Relaxed surfaces of NTi8Ga4 (P4/mmm)

Miller indices refer to the conventional cell with roughly a = 4.1 Å, c = 12.0 Å. A slab's termination, or an adsorbate's site, needn't be the most stable one. Unless it was free, the lattice is the bulk crystal's, which may come from another functional.

A (113) slab (20 Ga, 5 N and 40 Ti atoms), relaxed in r2SCAN with the first 26 atoms held:
65
Lattice="5.7229 0 0 2.8614 14.7093 0 0 0 25.2293" pbc="T T F"
N 2.861 6.36 10.909
Ti 1.431 0.556 12.023
Ti 4.292 0.556 12.023
Ga 2.861 2.993 12.012
Ti 5.723 2.971 11.997
Ti 1.431 5.525 12.07
Ti 4.292 5.525 12.07
Ti 2.861 8.078 12.143
Ga 5.723 8.057 12.128
Ti 4.292 10.494 12.118
Ti 7.154 10.494 12.118
Ga 2.861 12.879 12.07
Ga 5.723 12.879 12.07
N 5.723 4.69 13.232
Ti 2.861 1.301 14.321
Ga 5.723 1.323 14.336
Ti 4.292 13.595 14.346
Ti 7.154 13.595 14.346
Ti 1.431 3.855 14.394
Ti 4.292 3.855 14.394
Ti 4.292 8.824 14.441
Ti 7.154 8.824 14.441
Ga 2.861 11.209 14.394
Ga 5.723 11.209 14.394
Ga 2.861 6.387 14.452
Ti 5.723 6.408 14.467
Ga 5.723 1.457 7.231
Ga 2.861 1.454 7.339
Ga 2.861 6.358 7.289
Ti 5.723 6.355 7.431
Ti 4.303 8.862 7.411
Ti 7.143 8.862 7.411
Ga 5.723 11.369 7.428
Ti 1.367 3.832 7.479
Ti 4.356 3.832 7.479
Ti 2.861 11.309 7.532
Ti 4.267 13.859 7.556
Ti 7.179 13.859 7.556
N 5.723 8.056 8.582
Ti 2.861 4.662 9.647
Ti 1.411 2.264 9.684
Ti 4.312 2.264 9.684
Ga 5.723 4.692 9.704
Ga 5.723 14.562 9.732
Ti 1.425 7.203 9.763
Ti 4.298 7.203 9.763
Ga 2.861 9.695 9.76
Ti 5.723 9.722 9.843
Ti 4.273 12.15 9.779
Ti 7.173 12.15 9.779
Ga 2.861 14.568 9.761
N 2.861 3.005 15.583
Ti 4.246 11.863 16.596
Ti 7.199 11.863 16.596
Ga 5.723 14.342 16.615
Ti 2.861 4.715 16.723
Ti 1.476 7.234 16.664
Ti 4.247 7.234 16.664
Ti 2.861 14.417 16.745
Ti 1.453 2.226 16.846
Ti 4.269 2.226 16.846
Ga 5.723 4.743 16.797
Ga 5.723 9.589 16.819
Ga 2.861 9.57 16.905
N 5.723 1.324 17.679

A (114) slab (20 Ga, 5 N and 40 Ti atoms), relaxed in r2SCAN with the first 24 atoms held:
65
Lattice="5.7229 0 0 0 16.5432 0 0 0 24.617" pbc="T T F"
Ga 0 4.312 10.449
Ga 2.861 4.312 10.449
N 2.861 12.584 10.449
Ti 1.431 6.681 10.737
Ti 4.292 6.681 10.737
Ti 0 9.076 11.051
Ga 2.861 9.095 11.069
Ti 1.431 11.594 11.482
Ti 4.292 11.594 11.482
Ga 0 14.093 11.895
Ti 2.861 14.112 11.913
Ti 1.431 16.507 12.227
Ti 4.292 16.507 12.227
Ga 0 2.332 12.515
Ga 2.861 2.332 12.515
N 0 10.604 12.515
Ti 1.431 4.701 12.803
Ti 4.292 4.701 12.803
Ga 0 7.115 13.135
Ti 2.861 7.096 13.117
Ti 1.431 9.614 13.548
Ti 4.292 9.614 13.548
Ti 0 12.132 13.979
Ga 2.861 12.113 13.961
Ti 1.434 15.736 7.53
Ti 4.289 15.736 7.53
Ga 0 1.52 7.721
Ti 2.861 1.495 7.845
Ti 1.439 3.94 8.186
Ti 4.284 3.94 8.186
Ga 2.861 6.264 8.202
Ga 0 6.25 8.291
N 0 14.542 8.265
Ti 1.483 8.571 8.76
Ti 4.24 8.571 8.76
Ga 0 11.055 8.959
Ti 2.861 11.073 9.066
Ti 1.4 13.543 9.342
Ti 4.323 13.543 9.342
Ga 2.861 16.043 9.83
Ti 0 16.024 9.87
Ti 1.447 1.928 10.157
Ti 4.275 1.928 10.157
Ti 1.449 14.482 14.315
Ti 4.273 14.482 14.315
Ga 2.861 0.297 14.533
Ga 0 0.309 14.596
N 2.861 8.602 14.599
Ti 1.481 2.687 14.848
Ti 4.242 2.687 14.848
Ga 2.861 5.153 15.163
Ti 0 5.078 15.408
Ti 1.448 7.633 15.713
Ti 4.275 7.633 15.713
Ti 2.861 10.109 15.985
Ga 0 10.136 16.051
Ti 1.485 12.602 16.279
Ti 4.238 12.602 16.279
N 0 6.635 16.435
Ga 0 14.917 16.743
Ti 1.526 0.64 16.847
Ti 4.197 0.64 16.847
Ga 2.861 14.853 16.896
Ga 0 2.853 17.114
Ti 2.861 3.192 17.123

A (301) slab (32 Ga, 8 N and 64 Ti atoms), relaxed in r2SCAN with the first 41 atoms held:
104
Lattice="4.0467 0 0 0 36.0615 0 0 0 25.4462" pbc="T T F"
Ti 0 3.356 10.724
Ga 0 21.207 10.704
Ga 2.023 5.253 10.938
Ti 2.023 23.284 10.938
Ti 0 7.151 11.153
Ga 0 25.361 11.173
Ti 2.023 9.085 11.371
Ti 2.023 27.321 11.394
Ti 0 11.188 11.609
N 2.023 11.188 11.609
Ga 0 29.219 11.609
Ti 2.023 13.291 11.846
Ti 2.023 31.116 11.823
Ga 0 33.076 12.044
Ti 0 15.225 12.064
Ga 2.023 17.123 12.279
Ti 2.023 35.153 12.279
Ga 0 1.169 12.513
Ti 0 19.02 12.493
Ti 2.023 3.129 12.735
Ti 2.023 20.954 12.711
Ga 0 5.026 12.949
Ti 0 23.057 12.949
N 2.023 23.057 12.949
Ti 2.023 6.924 13.163
Ti 2.023 25.16 13.186
Ga 0 8.884 13.385
Ti 0 27.094 13.405
Ti 2.023 10.961 13.619
Ga 2.023 28.992 13.619
Ti 0 30.889 13.833
Ga 0 13.038 13.854
Ti 2.023 14.998 14.075
Ti 2.023 32.824 14.052
Ga 0 16.895 14.289
Ti 0 34.926 14.289
N 2.023 34.926 14.289
Ti 2.023 0.967 14.527
Ti 2.023 18.793 14.504
Ti 0 2.902 14.745
Ga 0 20.753 14.725
N 2.023 11.723 7.403
Ti 2.023 9.792 7.473
Ga 0 29.7 7.707
Ti 0 11.701 7.783
Ti 2.023 31.756 7.885
Ti 2.023 13.68 7.975
Ti 0 15.738 8.135
Ga 2.023 17.596 8.123
Ga 0 33.625 8.153
Ti 2.023 35.624 8.283
Ti 0 19.428 8.542
Ga 0 1.568 8.606
N 2.023 23.516 8.731
Ti 2.023 3.477 8.753
Ga 0 5.43 8.878
Ti 2.023 21.486 8.883
Ti 0 23.482 9.07
Ti 2.023 7.278 9.196
Ga 0 9.339 9.306
Ti 2.023 25.462 9.314
Ti 0 27.565 9.416
Ga 2.023 29.387 9.474
Ti 2.023 11.465 9.59
Ga 0 13.517 9.832
Ti 0 31.357 9.807
Ti 2.023 15.485 10.083
Ti 2.023 33.295 10.094
Ga 0 17.357 10.267
Ti 0 35.393 10.28
N 2.023 35.391 10.266
Ti 2.023 1.41 10.547
Ti 2.023 19.212 10.496
Ga 2.023 4.8 15.029
Ti 2.023 22.82 14.983
Ti 0 6.721 15.18
Ga 0 24.894 15.215
Ti 2.023 8.658 15.35
Ti 2.023 26.886 15.4
Ti 0 10.736 15.624
N 2.023 10.736 15.636
Ga 0 28.785 15.62
Ti 2.023 12.832 15.779
Ti 2.023 30.736 15.848
Ti 0 14.781 16.077
Ga 0 32.658 16.067
Ti 2.023 34.676 16.28
Ga 0 0.677 16.424
Ti 0 18.514 16.443
Ga 2.023 16.714 16.495
Ti 2.023 20.616 16.593
Ti 2.023 2.599 16.71
Ti 0 22.612 16.856
Ga 0 4.583 16.992
Ti 2.023 24.615 17.031
Ti 2.023 6.586 17.15
N 2.023 22.573 17.183
Ga 0 8.513 17.294
Ti 0 26.703 17.355
Ti 2.023 10.52 17.613
Ga 0 12.581 17.739
Ga 2.023 28.563 17.726
Ti 0 30.357 17.714
Ti 2.023 14.385 17.913

A (213) slab (28 Ga, 7 N and 56 Ti atoms), relaxed in r2SCAN with the first 39 atoms held:
91
Lattice="9.0486 0 0 -1.8097 13.1205 0 0 0 25.5018" pbc="T T F"
Ti -0.905 6.794 10.645
Ti 4.524 0.046 10.731
Ti 2.715 2.192 10.749
Ti 0.905 4.493 10.697
Ti 6.334 8.941 10.663
Ga 4.524 11.053 10.697
Ti 3.619 4.868 11.521
N 8.144 4.868 11.521
Ga 1.81 7.145 11.48
Ti 0 9.315 11.487
Ga 7.239 11.428 11.521
Ti 7.239 0.42 11.554
Ga 5.429 2.59 11.562
Ti 6.334 5.242 12.344
Ti 4.524 7.543 12.293
Ti 2.715 9.69 12.311
Ga 0.905 11.802 12.344
Ti 0.905 0.794 12.378
Ti 8.144 2.941 12.396
Ga 7.239 7.894 13.127
Ti 5.429 10.064 13.135
Ti 3.619 1.169 13.202
Ga 1.81 3.339 13.209
Ti 0 5.616 13.168
N 4.524 5.616 13.168
Ga 3.619 12.177 13.168
Ti 0.905 8.292 13.94
Ti 6.334 1.543 14.026
Ti 4.524 3.69 14.044
Ti 2.715 5.991 13.992
Ti -0.905 10.438 13.958
Ga 6.334 12.551 13.992
Ti 0 1.918 14.849
N 0.905 6.365 14.816
Ti 5.429 6.365 14.816
Ga 3.619 8.642 14.775
Ti 1.81 10.813 14.782
Ga 0 12.925 14.816
Ga 7.239 4.088 14.857
Ga 2.701 9.629 7.47
Ti 6.426 5.313 7.583
Ti 4.529 7.546 7.562
Ti 0.987 11.673 7.64
Ti 0.988 0.929 7.672
Ti 8.304 3.143 7.751
Ga 5.47 10.026 8.043
N 6.33 3.349 8.075
Ti 1.974 3.377 8.084
Ga 0.023 5.67 8.181
Ga 3.617 1.075 8.259
Ti 7.12 7.863 8.294
Ti 3.675 11.991 8.332
Ga -0.908 10.301 8.887
Ti 4.559 3.673 8.979
Ti 0.946 8.22 9.001
Ti 6.352 1.57 9.117
Ti 2.727 6.03 9.11
Ti 6.345 12.436 9.102
N 2.712 4.07 9.818
Ti 7.143 4.135 9.927
Ga 5.418 6.372 9.86
Ti 3.661 8.55 9.863
Ga 1.836 10.675 9.902
Ga 0.008 1.871 9.961
Ti -0.017 12.756 9.951
Ti 6.379 8.987 15.522
Ga 4.52 0.184 15.608
Ti 2.713 2.312 15.65
Ti 0.927 4.419 15.637
Ti -0.927 6.736 15.592
Ti 4.519 11.209 15.572
Ga -0.012 9.402 16.393
Ti 5.395 2.648 16.493
Ga 3.651 4.864 16.457
N 6.301 7.114 16.481
Ti 7.2 11.53 16.458
Ga 7.248 0.537 16.607
Ti 1.707 6.995 16.632
Ti 8.161 2.979 17.232
Ti 0.925 11.948 17.178
Ti 6.305 5.223 17.316
Ti 2.655 9.658 17.303
Ga 0.896 0.863 17.429
Ti 4.522 7.423 17.43
Ti 1.884 3.391 17.928
N 2.742 7.887 17.932
Ga 5.329 10 17.868
Ti 3.606 12.256 17.894
Ga 3.604 1.186 18.05
Ga -0.18 5.454 17.961
Ti 7.326 7.904 17.951

A (216) slab (32 Ga, 8 N and 64 Ti atoms), relaxed in r2SCAN with the first 39 atoms held:
104
Lattice="9.0486 0 0 -3.6195 16.1424 0 0 0 24.8944" pbc="T T F"
Ti 4.524 0.255 10.727
Ga 0 13.72 10.715
Ga 5.429 2.885 10.782
Ti 6.334 5.515 10.837
Ga -1.81 8.192 10.849
Ti -0.905 10.956 10.782
Ti 7.239 0.863 11.397
Ti 2.715 14.348 11.367
Ga 8.144 3.493 11.452
Ti 0 6.124 11.506
Ti 0.905 8.782 11.536
Ti 1.81 11.565 11.452
N 6.334 11.565 11.452
Ti 0.905 1.472 12.066
Ga 1.81 4.102 12.121
Ti 4.524 12.173 12.121
Ga 5.429 14.937 12.054
Ti 2.715 6.732 12.176
Ga 3.619 9.409 12.188
Ti 3.619 2.081 12.736
Ti -0.905 15.565 12.706
Ga 4.524 4.711 12.791
Ti 5.429 7.341 12.845
Ti -1.81 12.782 12.791
N 2.715 12.782 12.791
Ti 6.334 9.999 12.875
Ga 5.429 0.012 13.393
Ti 6.334 2.689 13.406
Ga 7.239 5.319 13.46
Ti -0.905 7.95 13.515
Ga 0 10.627 13.527
Ti 0.905 13.391 13.46
Ti 8.144 0.64 14.046
Ti 0 3.298 14.075
Ga 0.905 5.928 14.13
N -0.905 13.999 14.13
Ti 3.619 13.999 14.13
Ti 1.81 8.558 14.185
Ti 2.715 11.216 14.214
Ga -2.66 16.003 7.427
Ti 1.834 2.424 7.637
N -0.959 7.911 7.612
Ti 3.567 7.885 7.596
Ti 4.519 10.693 7.557
Ti 5.368 13.518 7.561
Ti 2.678 5.21 7.669
Ga 3.642 0.476 7.933
Ti 6.32 8.525 7.969
Ga -1.854 11.309 8.002
Ti -0.895 14.009 8.127
Ga 5.377 5.775 8.158
Ti 4.458 3.059 8.263
Ga 6.34 1.103 8.627
Ti 0.081 9.15 8.61
Ti -0.863 6.41 8.732
Ti 0.89 11.879 8.712
N 4.531 9.107 8.788
Ti 1.77 14.645 8.77
Ti 7.222 3.658 8.893
Ga -0.068 1.645 9.3
Ga 3.581 12.5 9.365
Ga 1.796 6.996 9.53
Ti 4.518 15.172 9.461
Ti 0.932 4.244 9.555
Ti 2.745 9.75 9.573
Ti -2.712 13.134 10.038
N 0.879 10.331 10.072
Ti 5.464 10.325 10.125
Ti -1.798 15.767 10.067
Ga 2.71 2.247 10.155
Ti 3.612 4.918 10.185
Ti 4.517 7.574 10.212
Ti 2.69 3.879 14.696
Ti -2.749 14.617 14.702
Ga 1.824 1.194 14.771
Ga 3.63 6.542 14.79
Ti 4.547 9.184 14.844
Ga 5.442 11.876 14.844
Ti 4.561 1.827 15.443
Ti 5.417 4.555 15.403
Ti -1.817 9.814 15.492
Ti 0.013 15.16 15.54
N 4.485 15.258 15.482
Ga 6.393 7.14 15.633
Ti -0.892 12.473 15.563
Ti -0.858 5.138 16.005
Ga 7.286 2.444 16.101
Ti 0.893 10.311 16.155
Ga 1.837 13.052 16.224
Ga -0.046 7.728 16.317
Ti 2.675 15.838 16.286
Ti 1.82 5.794 16.639
Ti 0.942 2.934 16.678
Ti 0.075 0.275 16.755
N 4.485 0.324 16.804
Ti 3.738 10.932 16.779
Ti 4.542 13.671 16.784
Ga 2.708 8.366 16.928
Ga 3.526 3.747 17.3
Ti 4.461 6.359 17.324
Ti 6.363 11.543 17.41
Ga -1.917 14.337 17.4
Ti 2.858 0.948 17.518
Ga 5.418 8.904 17.507

A (112) slab (16 Ga, 4 N and 32 Ti atoms), relaxed in r2SCAN with the first 22 atoms held:
52
Lattice="5.7229 0 0 0 13.2448 0 0 0 24.6462" pbc="T T F"
Ga 0 8.887 10.318
Ti 2.861 8.864 10.306
Ti 1.431 6.49 10.756
Ti 4.292 6.49 10.756
Ga 0 4.15 11.221
Ga 2.861 4.15 11.221
N 2.861 10.772 11.221
Ti 1.431 1.809 11.686
Ti 4.292 1.809 11.686
Ga 0 12.657 12.124
Ti 2.861 12.68 12.135
Ti 1.431 10.154 12.511
Ti 4.292 10.154 12.511
Ti 0 7.627 12.887
Ga 2.861 7.651 12.898
Ti 1.431 5.253 13.336
Ti 4.292 5.253 13.336
Ga 0 2.913 13.801
Ga 2.861 2.913 13.801
N 0 9.536 13.801
Ti 1.431 0.573 14.267
Ti 4.292 0.573 14.267
Ti 1.426 12.552 7.454
Ti 4.297 12.552 7.454
Ga 2.861 10.161 7.683
Ti 0 10.115 7.754
Ti 1.376 7.667 8.293
Ti 4.347 7.667 8.293
Ga 0 5.29 8.479
Ga 2.861 5.297 8.572
N 0 12.001 8.658
Ti 1.388 3.044 9.126
Ti 4.335 3.044 9.126
Ga 2.861 0.632 9.481
Ti 0 0.601 9.684
Ti 1.43 11.379 9.942
Ti 4.293 11.379 9.942
Ti 0 11.487 14.591
Ga 2.861 11.392 14.68
Ti 1.382 8.91 15.165
Ti 4.341 8.91 15.165
Ga 0 6.391 15.451
Ti 2.861 6.547 15.562
Ti 1.475 3.96 15.852
Ti 4.248 3.96 15.852
N 2.861 8.365 16.383
Ga 0 1.735 16.474
Ga 2.861 1.744 16.567
Ti 1.492 12.601 16.708
Ti 4.231 12.601 16.708
Ga 0 10.353 17.141
Ti 2.861 10.09 17.258

A (301) slab (32 Ga, 8 N and 64 Ti atoms), relaxed in r2SCAN with the first 39 atoms held:
104
Lattice="4.0467 0 0 0 36.0615 0 0 0 25.2248" pbc="T T F"
Ti 0 3.356 10.724
Ga 0 21.207 10.704
Ga 2.023 5.253 10.938
Ti 2.023 23.284 10.938
Ti 0 7.151 11.153
Ga 0 25.361 11.173
Ti 2.023 9.085 11.371
Ti 2.023 27.321 11.394
Ti 0 11.188 11.609
N 2.023 11.188 11.609
Ga 0 29.219 11.609
Ti 2.023 13.291 11.846
Ti 2.023 31.116 11.823
Ga 0 33.076 12.044
Ti 0 15.225 12.064
Ga 2.023 17.123 12.279
Ti 2.023 35.153 12.279
Ga 0 1.169 12.513
Ti 0 19.02 12.493
Ti 2.023 3.129 12.735
Ti 2.023 20.954 12.711
Ga 0 5.026 12.949
Ti 0 23.057 12.949
N 2.023 23.057 12.949
Ti 2.023 6.924 13.163
Ti 2.023 25.16 13.186
Ga 0 8.884 13.385
Ti 0 27.094 13.405
Ti 2.023 10.961 13.619
Ga 2.023 28.992 13.619
Ti 0 30.889 13.833
Ga 0 13.038 13.854
Ti 2.023 14.998 14.075
Ti 2.023 32.824 14.052
Ga 0 16.895 14.289
Ti 0 34.926 14.289
N 2.023 34.926 14.289
Ti 2.023 0.967 14.527
Ti 2.023 18.793 14.504
N 2.023 11.725 7.404
Ti 2.023 9.794 7.478
Ti 2.023 27.941 7.533
Ga 0 29.726 7.557
Ti 0 11.702 7.785
Ti 2.023 31.699 7.864
Ti 2.023 13.682 7.974
Ti 0 15.74 8.131
Ga 2.023 17.602 8.123
Ga 0 33.579 8.147
Ti 2.023 35.622 8.279
Ti 0 19.437 8.543
Ga 0 1.561 8.609
N 2.023 23.519 8.747
Ti 2.023 3.474 8.755
Ga 0 5.429 8.879
Ti 2.023 21.484 8.885
Ti 0 23.495 9.044
Ti 2.023 7.277 9.196
Ti 2.023 25.507 9.249
Ga 0 9.34 9.309
Ti 0 27.535 9.376
Ti 2.023 11.469 9.592
Ga 2.023 29.482 9.615
Ga 0 13.519 9.833
Ti 0 31.381 9.824
Ti 2.023 15.485 10.08
Ti 2.023 33.297 10.079
Ga 0 17.36 10.26
Ti 0 35.386 10.268
N 2.023 35.387 10.264
Ti 2.023 1.405 10.549
Ti 2.023 19.216 10.499
Ti 0 2.884 14.766
Ga 0 20.774 14.755
Ga 2.023 4.792 15.029
Ti 2.023 22.836 14.985
Ti 0 6.717 15.165
Ga 0 24.897 15.216
Ti 2.023 8.645 15.325
Ti 2.023 26.883 15.396
Ti 0 10.691 15.569
N 2.023 10.734 15.629
Ga 0 28.788 15.611
Ti 2.023 12.834 15.886
Ti 2.023 30.737 15.85
Ti 0 14.855 16.13
Ga 0 32.657 16.066
Ti 2.023 34.669 16.28
Ga 0 0.666 16.431
Ga 2.023 16.682 16.416
Ti 0 18.546 16.44
Ti 2.023 20.632 16.593
Ti 2.023 2.593 16.721
Ti 0 22.625 16.867
Ga 0 4.582 16.997
Ti 2.023 24.632 17.037
Ti 2.023 6.582 17.148
N 2.023 22.591 17.189
Ga 0 8.478 17.284
Ti 0 26.715 17.35
Ti 2.023 10.464 17.61
Ga 0 12.428 17.622
Ga 2.023 28.559 17.729
Ti 0 30.35 17.714

A (103) slab (16 Ga, 4 N and 32 Ti atoms), relaxed in r2SCAN with the first 20 atoms held:
52
Lattice="4.0467 0 0 0 17.0309 0 0 0 26.2311" pbc="T T F"
Ga 0 1.142 11.626
Ti 0 15.347 11.638
Ti 0 4.05 11.696
N 2.023 4.05 11.696
Ga 0 12.566 11.696
Ga 0 6.959 11.767
Ti 0 9.784 11.754
Ti 2.023 16.713 13.026
Ti 2.023 2.608 13.116
Ga 2.023 11.124 13.116
Ti 2.023 13.905 13.058
Ti 2.023 5.535 13.205
Ti 2.023 8.342 13.174
Ti 0 1.166 14.535
N 2.023 1.166 14.535
Ga 0 9.681 14.535
Ti 0 12.463 14.477
Ga 0 15.289 14.464
Ga 0 4.074 14.605
Ti 0 6.9 14.593
Ti 2.023 5.202 7.735
N 2.023 6.896 8.669
Ga 0 15.421 8.804
Ti 0 1.18 8.873
Ga 0 4.038 8.898
Ti 0 6.882 8.893
Ti 0 12.72 9.025
Ga 0 9.964 9.079
Ti 2.023 8.392 10.135
Ga 2.023 14.07 10.114
Ti 2.023 2.612 10.166
Ti 2.023 16.846 10.233
Ti 2.023 5.566 10.363
Ti 2.023 11.29 10.363
Ti 2.023 13.876 15.8
Ga 2.023 8.268 15.943
Ti 2.023 11.049 15.932
Ti 2.023 5.485 16.031
Ti 2.023 16.738 15.988
Ti 2.023 2.631 16.055
Ti 0 9.558 17.244
Ga 0 12.413 17.222
Ti 0 15.276 17.264
Ti 0 3.999 17.358
Ga 0 1.177 17.529
Ga 0 6.787 17.515
N 2.023 15.211 17.462
Ti 2.023 13.529 18.457
Ti 2.023 8.062 18.592
Ti 2.023 2.735 18.735
Ti 2.023 16.777 18.696
Ga 2.023 5.418 18.863
